Relaxed structures: Pca21 HfO2(110) on F-43m BN(110)

1 cell of HfO2(110) on 4 of BN(110), with [001] along [1-10]; the film is strained by +1.4% and −0.3% in the plane and −0.1% along its normal. The learned potential PET-MAD placed the film on the substrate, for up to three pairs of terminations. DFT then relaxed up to 6 Å on each side of the interface, with the rest of the substrate held and the rest of the film rigid, and the same atoms of each slab alone.

The interface (44 B, 20 Hf, 44 N and 40 O atoms), relaxed in r2SCAN+rVV10:
148
Lattice="5.1061 0 0 0 7.2211 0 0 0 44.8" pbc="T T F"
N 1.276 2.765 6.974
N 3.829 2.765 6.974
N 1.276 6.375 6.974
N 3.829 6.375 6.974
B 2.553 3.421 7.193
B 5.106 3.421 7.193
B 2.553 7.031 7.193
B 5.106 7.031 7.193
N 0 0.923 8.214
N 2.553 0.923 8.214
B 1.276 1.801 8.197
B 3.829 1.801 8.197
N 0 4.534 8.214
N 2.553 4.534 8.214
B 1.276 5.412 8.197
B 3.829 5.412 8.197
N 1.276 2.706 9.522
N 3.829 2.706 9.522
B 0 3.607 9.538
B 2.553 3.607 9.538
N 1.276 6.317 9.522
N 3.829 6.317 9.522
B 0 7.217 9.538
B 2.553 7.217 9.538
N 0 0.903 10.79
N 2.553 0.903 10.79
B 1.276 1.805 10.79
B 3.83 1.805 10.79
N 0 4.513 10.79
N 2.553 4.513 10.79
B 1.276 5.416 10.79
B 3.83 5.416 10.79
B 0 0 12.067
B 2.553 0 12.067
N 1.276 2.708 12.067
N 3.83 2.708 12.067
B 0 3.611 12.067
B 2.553 3.611 12.067
N 1.276 6.319 12.067
N 3.83 6.319 12.067
N 0 0.903 13.343
N 2.553 0.903 13.343
B 1.276 1.805 13.343
B 3.83 1.805 13.343
N 0 4.513 13.343
N 2.553 4.513 13.343
B 1.276 5.416 13.343
B 3.83 5.416 13.343
B 0 0 14.62
B 2.553 0 14.62
N 1.276 2.708 14.62
N 3.83 2.708 14.62
B 0 3.611 14.62
B 2.553 3.611 14.62
N 1.276 6.319 14.62
N 3.83 6.319 14.62
N 0 0.903 15.896
N 2.553 0.903 15.896
B 1.276 1.805 15.896
B 3.83 1.805 15.896
N 0 4.513 15.896
N 2.553 4.513 15.896
B 1.276 5.416 15.896
B 3.83 5.416 15.896
B 0.006 7.206 17.134
B 2.548 0.003 17.185
N 1.279 2.707 17.167
N 3.829 2.706 17.169
B 0.006 3.605 17.178
B 2.549 3.604 17.172
N 1.282 6.313 17.162
N 3.827 6.314 17.158
N 0.001 0.928 18.442
B 3.83 5.384 18.431
N 2.552 0.914 18.488
B 1.294 1.824 18.489
B 3.819 1.803 18.453
N 0.002 4.513 18.468
N 2.549 4.525 18.485
B 1.268 5.405 18.473
B 0.025 7.058 19.421
N 3.847 6.35 19.632
N 1.296 2.713 19.708
N 3.836 2.726 19.669
B 0.059 3.546 19.73
B 2.521 3.547 19.705
N 1.234 6.353 19.691
B 2.506 7.157 19.736
O 2.606 0.391 21.21
O 0.005 4.159 21.162
O 2.619 4.248 21.254
Hf 3.977 5.846 21.65
Hf 3.759 2.196 21.658
O 4.959 0.58 21.901
O 2.084 2.193 22.792
Hf 1.34 4.079 22.923
Hf 1.396 0.338 23.155
O 2.67 5.902 23.302
O 4.651 2.997 23.377
O 0.132 5.738 23.369
O 0.106 0.701 24.783
O 2.102 3.648 24.846
O 2.672 0.812 24.96
Hf 3.919 6.224 25.093
Hf 3.893 2.528 25.204
O 4.623 4.44 25.716
O 2.08 5.939 26.144
Hf 1.365 0.648 26.631
Hf 1.363 4.133 26.761
O 0.088 2.326 26.901
O 2.641 2.438 27.015
O 4.635 6.81 26.98
O 0.089 4.481 28.42
O 2.081 0.109 28.453
O 2.64 4.593 28.534
Hf 3.917 2.783 28.675
Hf 3.916 6.271 28.802
O 4.634 0.985 29.294
O 2.082 2.468 29.752
Hf 1.365 4.406 30.243
Hf 1.363 0.669 30.373
O 0.088 6.083 30.513
O 4.635 3.346 30.592
O 2.641 6.195 30.627
O 0.089 1.017 32.032
O 2.64 1.129 32.146
O 2.081 3.866 32.065
Hf 3.917 6.54 32.287
Hf 3.916 2.807 32.414
O 4.634 4.742 32.906
O 2.088 6.233 33.371
Hf 1.339 0.97 33.806
Hf 1.383 4.409 33.953
O 0.089 2.629 34.122
O 4.641 7.093 34.221
O 2.638 2.722 34.267
O 2.138 0.46 35.635
O 0.125 4.797 35.628
O 2.654 4.843 35.742
Hf 3.94 3.086 36.069
Hf 3.923 6.526 36.093
O 4.687 1.254 36.489
O 2.245 2.747 37.324
Hf 1.392 0.845 37.385
Hf 1.301 4.743 37.35
O 0.134 6.405 37.657
O 4.845 3.617 37.799
O 2.583 6.482 37.834

The strained slab of Pca21 HfO2(110) alone (20 Hf and 40 O atoms), relaxed in r2SCAN+rVV10:
60
Lattice="5.1061 0 0 0 7.2211 0 0 0 30.24" pbc="T T F"
O 0.031 4.136 6.814
O 2.295 7.028 6.851
O 2.686 4.239 7.002
O 4.801 0.67 7.347
Hf 3.936 2.56 7.258
Hf 3.851 5.894 7.297
O 2.135 2.164 8.161
Hf 1.39 0.333 8.585
Hf 1.368 4.109 8.556
O 0.101 5.788 8.907
O 4.683 2.957 9.01
O 2.674 5.848 9.023
O 0.09 0.696 10.378
O 2.087 3.545 10.427
O 2.647 0.792 10.527
Hf 3.94 6.226 10.691
Hf 3.9 2.45 10.836
O 4.639 4.407 11.281
O 2.09 5.9 11.758
Hf 1.371 0.615 12.227
Hf 1.37 4.099 12.357
O 0.095 2.292 12.497
O 2.648 2.405 12.611
O 4.641 6.776 12.577
O 2.087 0.076 14.049
O 0.095 4.448 14.016
O 2.647 4.56 14.13
Hf 3.923 2.75 14.272
Hf 3.923 6.238 14.399
O 4.64 0.951 14.89
O 2.088 2.434 15.348
Hf 1.371 4.372 15.839
Hf 1.37 0.635 15.969
O 0.095 6.049 16.109
O 4.641 3.312 16.189
O 2.648 6.162 16.223
O 0.095 0.984 17.628
O 2.647 1.096 17.742
O 2.087 3.833 17.661
Hf 3.923 6.507 17.884
Hf 3.923 2.774 18.011
O 4.64 4.708 18.502
O 2.095 6.199 18.967
Hf 1.345 0.936 19.403
Hf 1.389 4.375 19.549
O 0.096 2.596 19.718
O 4.647 7.06 19.818
O 2.644 2.689 19.863
O 2.144 0.426 21.231
O 0.131 4.764 21.224
O 2.66 4.81 21.338
Hf 3.946 3.053 21.665
Hf 3.93 6.492 21.689
O 4.693 1.22 22.086
O 2.252 2.713 22.92
Hf 1.307 4.709 22.946
Hf 1.398 0.812 22.981
O 0.14 6.371 23.254
O 4.851 3.584 23.395
O 2.59 6.449 23.431

The interface (44 B, 20 Hf, 44 N and 40 O atoms), relaxed in r2SCAN+rVV10:
148
Lattice="5.1061 0 0 0 7.2211 0 0 0 44.8" pbc="T T F"
N 1.276 2.765 6.539
N 3.829 2.765 6.539
N 1.276 6.375 6.539
N 3.829 6.375 6.539
B 2.553 3.421 6.758
B 5.106 3.421 6.758
B 2.553 7.031 6.758
B 5.106 7.031 6.758
N 0 0.923 7.78
N 2.553 0.923 7.78
B 1.276 1.801 7.762
B 3.829 1.801 7.762
N 0 4.534 7.78
N 2.553 4.534 7.78
B 1.276 5.412 7.762
B 3.829 5.412 7.762
N 1.276 2.706 9.087
N 3.829 2.706 9.087
B 0 3.607 9.103
B 2.553 3.607 9.103
N 1.276 6.317 9.087
N 3.829 6.317 9.087
B 0 7.217 9.103
B 2.553 7.217 9.103
N 0 0.903 10.355
N 2.553 0.903 10.355
B 1.276 1.805 10.355
B 3.83 1.805 10.355
N 0 4.513 10.355
N 2.553 4.513 10.355
B 1.276 5.416 10.355
B 3.83 5.416 10.355
B 0 0 11.632
B 2.553 0 11.632
N 1.276 2.708 11.632
N 3.83 2.708 11.632
B 0 3.611 11.632
B 2.553 3.611 11.632
N 1.276 6.319 11.632
N 3.83 6.319 11.632
N 0 0.903 12.909
N 2.553 0.903 12.909
B 1.276 1.805 12.909
B 3.83 1.805 12.909
N 0 4.513 12.909
N 2.553 4.513 12.909
B 1.276 5.416 12.909
B 3.83 5.416 12.909
B 0 0 14.185
B 2.553 0 14.185
N 1.276 2.708 14.185
N 3.83 2.708 14.185
B 0 3.611 14.185
B 2.553 3.611 14.185
N 1.276 6.319 14.185
N 3.83 6.319 14.185
N 0 0.903 15.461
N 2.553 0.903 15.461
B 1.276 1.805 15.461
B 3.83 1.805 15.461
N 0 4.513 15.461
N 2.553 4.513 15.461
B 1.276 5.416 15.461
B 3.83 5.416 15.461
N 1.278 2.701 16.729
N 3.837 2.701 16.732
B 0.011 3.613 16.747
B 2.553 3.594 16.709
N 1.278 6.312 16.731
N 3.825 6.317 16.735
B 0.005 7.207 16.712
B 2.543 0 16.754
N 5.105 0.916 18.033
B 3.817 1.783 18.017
N 0.004 4.528 18.032
N 2.553 4.523 18.036
B 3.838 5.398 18.022
N 2.551 0.906 18.053
B 1.285 1.802 18.05
B 1.275 5.418 18.052
B 2.515 3.426 19.05
B 0.042 7.039 19.043
N 3.812 2.732 19.223
N 3.852 6.342 19.245
N 1.282 2.733 19.268
B 0.036 3.597 19.302
N 1.269 6.346 19.277
B 2.525 7.18 19.355
O 5.047 4.163 20.674
O 2.653 0.512 20.788
Hf 3.946 2.253 21.265
Hf 3.963 5.857 21.315
O 5.072 0.538 21.422
O 2.708 4.231 21.45
O 2.676 2.143 22.847
Hf 1.352 0.547 22.897
O 0.135 2.606 22.949
O 0.169 5.583 22.909
Hf 1.546 4.103 23.039
O 2.701 6.196 23.169
O 4.865 0.428 24.229
Hf 4 2.277 24.653
O 2.755 4.06 24.76
Hf 4.12 5.821 24.754
O 2.249 1.14 24.983
O 0.196 4.116 25.024
O 4.777 1.763 26.432
O 2.785 6.135 26.399
O 0.231 6.247 26.513
Hf 1.507 4.437 26.654
Hf 1.506 0.704 26.781
O 2.224 2.638 27.273
O 4.779 4.121 27.731
Hf 4.061 6.059 28.222
Hf 4.059 2.322 28.352
O 2.785 0.515 28.492
O 0.232 0.628 28.606
O 2.225 4.999 28.571
O 2.785 2.671 30.011
O 4.777 5.52 30.044
O 0.231 2.783 30.125
Hf 1.507 0.973 30.266
Hf 1.506 4.461 30.393
O 2.224 6.396 30.885
O 4.779 0.657 31.343
Hf 4.061 2.595 31.834
Hf 4.059 6.079 31.964
O 2.785 4.272 32.104
O 2.225 1.535 32.183
O 0.232 4.385 32.218
O 2.783 6.415 33.625
O 4.771 2.056 33.673
O 0.233 6.548 33.733
Hf 1.491 4.716 33.853
Hf 1.472 1.044 33.978
O 2.194 2.955 34.549
O 4.746 4.407 34.93
Hf 4.058 6.348 35.433
O 2.787 0.83 35.718
Hf 4.061 2.683 35.76
O 2.148 5.359 35.792
O 0.202 0.899 35.874
O 4.654 5.701 37.208
Hf 1.58 1.338 37.316
O 0.319 2.999 37.376
O 2.803 2.95 37.372
Hf 1.31 4.94 37.484
O 1.78 6.794 38.252

The strained slab of Pca21 HfO2(110) alone (20 Hf and 40 O atoms), relaxed in r2SCAN+rVV10:
60
Lattice="5.1061 0 0 0 7.2211 0 0 0 32" pbc="T T F"
O 4.329 3.741 7.077
Hf 3.88 5.599 7.832
O 0.236 0.346 7.952
O 2.862 0.31 7.96
Hf 4.125 1.972 8.001
O 2.102 4.857 8.12
O 2.753 2.416 9.44
O 4.691 5.163 9.532
Hf 1.508 0.621 9.561
O 0.23 2.48 9.593
Hf 1.501 4.182 9.875
O 2.172 6.122 10.407
O 4.723 0.358 10.755
Hf 4.024 2.277 11.331
Hf 4.035 5.817 11.46
O 2.201 1.261 11.639
O 2.779 3.983 11.584
O 0.218 4.112 11.695
O 4.768 1.778 13.125
O 2.776 6.15 13.092
O 0.221 6.262 13.206
Hf 1.498 4.452 13.347
Hf 1.497 0.719 13.474
O 2.215 2.654 13.966
O 4.769 4.137 14.424
Hf 4.052 6.075 14.915
Hf 4.05 2.338 15.045
O 2.776 0.531 15.185
O 0.223 0.643 15.299
O 2.216 5.015 15.265
O 2.776 2.686 16.704
O 4.768 5.536 16.737
O 0.221 2.798 16.818
Hf 1.498 0.988 16.959
Hf 1.497 4.476 17.086
O 2.215 6.411 17.578
O 4.769 0.673 18.036
Hf 4.052 2.611 18.527
Hf 4.05 6.095 18.657
O 2.776 4.288 18.797
O 2.216 1.551 18.877
O 0.223 4.401 18.911
O 2.773 6.43 20.319
O 4.762 2.072 20.366
O 0.224 6.564 20.426
Hf 1.482 4.732 20.546
Hf 1.463 1.06 20.671
O 2.185 2.97 21.242
O 4.737 4.422 21.623
Hf 4.049 6.364 22.126
O 2.778 0.846 22.412
Hf 4.052 2.699 22.453
O 2.139 5.375 22.485
O 0.193 0.914 22.567
O 4.645 5.717 23.901
Hf 1.571 1.353 24.009
O 0.31 3.015 24.069
O 2.794 2.966 24.065
Hf 1.3 4.955 24.177
O 1.771 6.809 24.946
